Computed properties of Hf2Se4IBr3 (P1)

This crystal was built from ZrSe2I2 (C2/m; itself a constructed crystal) by replacing Zr by Hf, then replacing 75% of the I by Br in an ordered pattern.

How was it computed?
Our DFT code relaxed the cell in r2SCAN+D3(BJ), with our DFT code's soft PAW datasets, plane waves to 500 eV, Gaussian smearing of 0.02 eV. That geometry also served for G0W0@HSE06 (VASP).

Computing times, on virtual CPUs of a shared Intel Xeon server
Method | k-points | One run
r2SCAN+D3(BJ) (our DFT code) | 4×4×4 | 3.5 min on 2 CPUs
r2SCAN+D3(BJ)-ATM (our DFT code) | 4×4×4 | 2.1 min on 2 CPUs
RS-DDH (our DFT code) | 2×2×2 | 1.8 min on 1 CPU
HSE06+D3(BJ) (our DFT code) | 3×3×3 | 3.5 min on 2 CPUs
G0W0@HSE06 (VASP) | 2×2×2 | not given
evGW0@r2SCAN (VASP) | 2×2×2 | not given
One run is the wall time to compute the 10-atom cell from scratch, at fixed geometry with those k-points, plus any analysis of its bands, orbitals and charges, which differs between methods. One run of RS-DDH (our DFT code) leaves out the run for its permittivity. Semilocal runs correct the energies, forces and stresses of HSE06+D3(BJ) (our DFT code) for a coarse k-mesh, and a single run's time leaves them out.

The G0W0@HSE06 k-mesh misses a band edge, which was reached by a step of 0.22 eV along the r2SCAN+D3(BJ) bands. Spin-orbit coupling is left out of the properties listed below, though the crystal holds I. The formation energy's elemental references include the Br2 molecule and the I2 molecule.

What does the calculation predict?
Property | Method and value
Band gap (eV) | r2SCAN+D3(BJ) gives 1.49, G0W0@HSE06 gives 2.69
Formation energy (eV/atom) | r2SCAN+D3(BJ) gives −1.289
Volume per atom (Å³) | r2SCAN+D3(BJ) gives 28.64

In r2SCAN+D3(BJ) the gap is nearly direct; the valence edge is mainly Se p; the conduction edge is mainly Se p and Hf d. The self-consistent evGW0@r2SCAN in the program VASP gives a band gap of 2.78 eV. BEEF-vdW in the program VASP disagrees on the volume per atom, giving 31.50 Å³.

What is known of its stability?
At 0 K, r2SCAN+D3(BJ) finds no imaginary vibration at the zone centre. Its r2SCAN+D3(BJ) energy of mixing from HfSe2I2 and HfSe2Br2 in the C2/m structure is +6 meV/atom.

Where are the atoms?
The crystal is triclinic (P1). Its primitive cell in POSCAR format:
Hf2Se4IBr3
1.0
3.7324 5.9997 -0.1033
-7.1641 -0.067 0.0595
1.1993 -2.2471 6.7193
Se Hf I Br
4 2 1 3
Direct
0.133 0.1235 0.3233
0.8614 0.8714 0.6836
0.3285 0.3259 0.119
0.6716 0.675 0.8925
0.8572 0.1364 0.0023
0.1433 0.8657 0.0032
0.016 0.4383 0.7389
0.9873 0.5531 0.2301
0.5592 0.9811 0.2361
0.4424 0.0296 0.7711